Relaxed surfaces of S4ThPb3Bi24Se12Te12 (Cm)

Miller indices refer to the conventional cell with roughly a = 15.0 Å, b = 8.7 Å, c = 27.8 Å, beta = 94.9°. A slab's termination, or an adsorbate's site, needn't be the most stable one. Unless it was free, the lattice is the bulk crystal's, which may come from another functional.

A (001) slab (24 Bi, 3 Pb, 4 S, 12 Se, 12 Te and 1 Th atoms), relaxed in RPBE with the first 40 atoms held:
56
Lattice="8.6684 0 0 4.2466 7.557 0 0 0 40.0498" pbc="T T F"
Se 2.265 1.325 10.927
Se 6.751 1.297 10.933
Se 4.437 5.25 10.933
Se 8.797 5.147 11.017
Bi 8.819 2.644 12.81
Bi 6.626 6.393 12.81
Bi 10.94 6.402 12.765
Bi 4.497 2.631 12.871
Te 0.196 0.115 14.576
Te 4.536 0.125 14.576
Te 2.331 3.893 14.576
Te 6.648 3.89 14.588
Bi 2.368 1.385 17.186
Bi 6.709 1.387 17.202
Bi 4.496 5.169 17.202
Bi 8.829 5.166 17.191
Bi 4.528 2.649 18.926
Bi 8.875 2.654 18.916
Bi 6.661 6.437 18.916
Bi 10.99 6.431 18.924
Te 0.249 0.145 21.514
Te 4.573 0.142 21.533
Te 2.365 3.917 21.533
Te 6.705 3.923 21.511
Bi 2.402 1.405 23.28
Bi 6.741 1.41 23.281
Bi 4.531 5.186 23.281
Bi 8.858 5.183 23.273
Se 4.624 2.706 25.126
Se 11.083 6.485 25.124
Se 8.856 2.646 25.177
Se 6.645 6.424 25.177
Bi 0.28 0.164 26.888
Pb 4.61 0.161 26.883
Pb 2.399 3.941 26.883
Bi 6.739 3.943 26.893
Se 2.388 1.397 28.595
Se 6.826 1.456 28.551
Se 4.614 5.238 28.551
Se 8.846 5.176 28.591
S 4.323 2.529 7.673
S 8.919 2.514 7.727
S 6.561 6.543 7.727
S 10.936 6.399 7.791
Pb 6.62 3.874 8.943
Th 0.162 0.095 9.016
Bi 4.425 0.141 8.96
Bi 2.291 3.789 8.96
Bi 4.611 2.698 30.605
Bi 8.938 2.694 30.558
Bi 6.727 6.472 30.558
Bi 11.068 6.476 30.606
Te 0.314 0.184 32.335
Te 4.638 0.179 32.328
Te 2.427 3.955 32.328
Te 6.771 3.962 32.336

A (001) slab with H added as an adsorbate (24 Bi, 1 H, 3 Pb, 4 S, 12 Se, 12 Te and 1 Th atoms), relaxed in RPBE with the first 44 atoms held:
57
Lattice="8.6684 0 0 4.2466 7.557 0 0 0 40.0498" pbc="T T F"
Te 0.314 0.184 6.465
Te 4.638 0.179 6.471
Te 2.427 3.955 6.471
Te 6.771 3.962 6.464
Bi 4.611 2.698 8.195
Bi 8.938 2.694 8.242
Bi 6.727 6.472 8.242
Bi 11.068 6.476 8.194
Se 2.388 1.397 10.205
Se 6.826 1.456 10.249
Se 4.614 5.238 10.249
Se 8.846 5.176 10.209
Bi 0.28 0.164 11.911
Pb 4.61 0.161 11.917
Pb 2.399 3.941 11.917
Bi 6.739 3.943 11.906
Se 8.856 2.646 13.623
Se 6.645 6.424 13.623
Se 4.624 2.706 13.674
Se 11.083 6.485 13.675
Bi 2.402 1.405 15.519
Bi 6.741 1.41 15.518
Bi 4.531 5.186 15.518
Bi 8.858 5.183 15.526
Te 0.249 0.145 17.286
Te 4.573 0.142 17.267
Te 2.365 3.917 17.267
Te 6.705 3.923 17.288
Bi 4.528 2.649 19.874
Bi 8.875 2.654 19.884
Bi 6.661 6.437 19.884
Bi 10.99 6.431 19.876
Bi 2.368 1.385 21.614
Bi 6.709 1.387 21.598
Bi 4.496 5.169 21.598
Bi 8.829 5.166 21.609
Te 0.196 0.115 24.224
Te 4.536 0.125 24.224
Te 2.331 3.893 24.224
Te 6.648 3.89 24.212
Bi 4.497 2.631 25.929
Bi 8.819 2.644 25.99
Bi 6.626 6.393 25.99
Bi 10.94 6.402 26.034
Se 2.269 1.326 28.002
Se 6.752 1.283 27.987
Se 8.776 5.134 27.999
Se 4.426 5.255 27.987
Bi 4.454 0.012 29.845
Th 0.172 0.098 29.836
Bi 2.195 3.876 29.844
Pb 6.779 3.962 29.878
S 10.926 6.391 31.1
S 8.927 2.535 31.169
S 6.584 6.536 31.17
S 4.273 2.498 31.323
H 3.545 2.072 32.386

A (001) slab with H added as an adsorbate (24 Bi, 1 H, 3 Pb, 4 S, 12 Se, 12 Te and 1 Th atoms), relaxed in RPBE with the first 44 atoms held:
57
Lattice="8.6684 0 0 4.2466 7.557 0 0 0 40.0498" pbc="T T F"
Te 0.314 0.184 6.465
Te 4.638 0.179 6.471
Te 2.427 3.955 6.471
Te 6.771 3.962 6.464
Bi 4.611 2.698 8.195
Bi 8.938 2.694 8.242
Bi 6.727 6.472 8.242
Bi 11.068 6.476 8.194
Se 2.388 1.397 10.205
Se 6.826 1.456 10.249
Se 4.614 5.238 10.249
Se 8.846 5.176 10.209
Bi 0.28 0.164 11.911
Pb 4.61 0.161 11.917
Pb 2.399 3.941 11.917
Bi 6.739 3.943 11.906
Se 8.856 2.646 13.623
Se 6.645 6.424 13.623
Se 4.624 2.706 13.674
Se 11.083 6.485 13.675
Bi 2.402 1.405 15.519
Bi 6.741 1.41 15.518
Bi 4.531 5.186 15.518
Bi 8.858 5.183 15.526
Te 0.249 0.145 17.286
Te 4.573 0.142 17.267
Te 2.365 3.917 17.267
Te 6.705 3.923 17.288
Bi 4.528 2.649 19.874
Bi 8.875 2.654 19.884
Bi 6.661 6.437 19.884
Bi 10.99 6.431 19.876
Bi 2.368 1.385 21.614
Bi 6.709 1.387 21.598
Bi 4.496 5.169 21.598
Bi 8.829 5.166 21.609
Te 0.196 0.115 24.224
Te 4.536 0.125 24.224
Te 2.331 3.893 24.224
Te 6.648 3.89 24.212
Bi 4.497 2.631 25.929
Bi 8.819 2.644 25.99
Bi 6.626 6.393 25.99
Bi 10.94 6.402 26.034
Se 8.802 5.169 27.868
Se 2.258 1.312 28.03
Se 6.787 1.293 28.037
Se 4.451 5.18 28.065
Th 0.166 0.023 29.841
Bi 4.428 0.187 29.87
Bi 2.405 3.957 29.865
Pb 6.482 4.021 29.961
S 10.973 6.392 31.143
S 4.325 2.59 31.196
S 6.534 6.591 31.225
S 8.927 2.504 31.338
H 9.556 2.177 32.493

A (001) slab with H added as an adsorbate (24 Bi, 1 H, 3 Pb, 4 S, 12 Se, 12 Te and 1 Th atoms), relaxed in RPBE with the first 44 atoms held:
57
Lattice="8.6684 0 0 4.2466 7.557 0 0 0 40.0498" pbc="T T F"
Te 0.314 0.184 6.465
Te 4.638 0.179 6.471
Te 2.427 3.955 6.471
Te 6.771 3.962 6.464
Bi 4.611 2.698 8.195
Bi 8.938 2.694 8.242
Bi 6.727 6.472 8.242
Bi 11.068 6.476 8.194
Se 2.388 1.397 10.205
Se 6.826 1.456 10.249
Se 4.614 5.238 10.249
Se 8.846 5.176 10.209
Bi 0.28 0.164 11.911
Pb 4.61 0.161 11.917
Pb 2.399 3.941 11.917
Bi 6.739 3.943 11.906
Se 8.856 2.646 13.623
Se 6.645 6.424 13.623
Se 4.624 2.706 13.674
Se 11.083 6.485 13.675
Bi 2.402 1.405 15.519
Bi 6.741 1.41 15.518
Bi 4.531 5.186 15.518
Bi 8.858 5.183 15.526
Te 0.249 0.145 17.286
Te 4.573 0.142 17.267
Te 2.365 3.917 17.267
Te 6.705 3.923 17.288
Bi 4.528 2.649 19.874
Bi 8.875 2.654 19.884
Bi 6.661 6.437 19.884
Bi 10.99 6.431 19.876
Bi 2.368 1.385 21.614
Bi 6.709 1.387 21.598
Bi 4.496 5.169 21.598
Bi 8.829 5.166 21.609
Te 0.196 0.115 24.224
Te 4.536 0.125 24.224
Te 2.331 3.893 24.224
Te 6.648 3.89 24.212
Bi 4.497 2.631 25.929
Bi 8.819 2.644 25.99
Bi 6.626 6.393 25.99
Bi 10.94 6.402 26.034
Se 8.771 5.124 27.688
Se 2.23 1.341 27.824
Se 6.78 1.314 27.819
Se 4.457 5.263 27.837
Th 0.187 0.15 29.74
Bi 2.336 3.846 29.853
Pb 6.599 3.927 29.873
Bi 4.457 0.195 30.947
S 8.935 2.556 31.062
S 11.201 6.262 31.088
S 6.349 6.449 31.212
S 4.288 2.905 31.357
H 4.604 0.117 32.759

A (001) slab (24 Bi, 3 Pb, 4 S, 12 Se, 12 Te and 1 Th atoms), relaxed in RPBE with the first 44 atoms held:
56
Lattice="8.6684 0 0 4.2466 7.557 0 0 0 40.0498" pbc="T T F"
Te 0.314 0.184 6.465
Te 4.638 0.179 6.471
Te 2.427 3.955 6.471
Te 6.771 3.962 6.464
Bi 4.611 2.698 8.195
Bi 8.938 2.694 8.242
Bi 6.727 6.472 8.242
Bi 11.068 6.476 8.194
Se 2.388 1.397 10.205
Se 6.826 1.456 10.249
Se 4.614 5.238 10.249
Se 8.846 5.176 10.209
Bi 0.28 0.164 11.911
Pb 4.61 0.161 11.917
Pb 2.399 3.941 11.917
Bi 6.739 3.943 11.906
Se 8.856 2.646 13.623
Se 6.645 6.424 13.623
Se 4.624 2.706 13.674
Se 11.083 6.485 13.675
Bi 2.402 1.405 15.519
Bi 6.741 1.41 15.518
Bi 4.531 5.186 15.518
Bi 8.858 5.183 15.526
Te 0.249 0.145 17.286
Te 4.573 0.142 17.267
Te 2.365 3.917 17.267
Te 6.705 3.923 17.288
Bi 4.528 2.649 19.874
Bi 8.875 2.654 19.884
Bi 6.661 6.437 19.884
Bi 10.99 6.431 19.876
Bi 2.368 1.385 21.614
Bi 6.709 1.387 21.598
Bi 4.496 5.169 21.598
Bi 8.829 5.166 21.609
Te 0.196 0.115 24.224
Te 4.536 0.125 24.224
Te 2.331 3.893 24.224
Te 6.648 3.89 24.212
Bi 4.497 2.631 25.929
Bi 8.819 2.644 25.99
Bi 6.626 6.393 25.99
Bi 10.94 6.402 26.034
Se 8.789 5.142 27.794
Se 2.255 1.319 27.943
Se 6.769 1.287 27.905
Se 4.438 5.271 27.905
Th 0.165 0.097 29.832
Bi 4.426 0.141 29.881
Bi 2.29 3.792 29.88
Pb 6.622 3.875 29.883
S 8.917 2.525 31.116
S 10.929 6.395 31.054
S 6.569 6.537 31.117
S 4.324 2.531 31.164
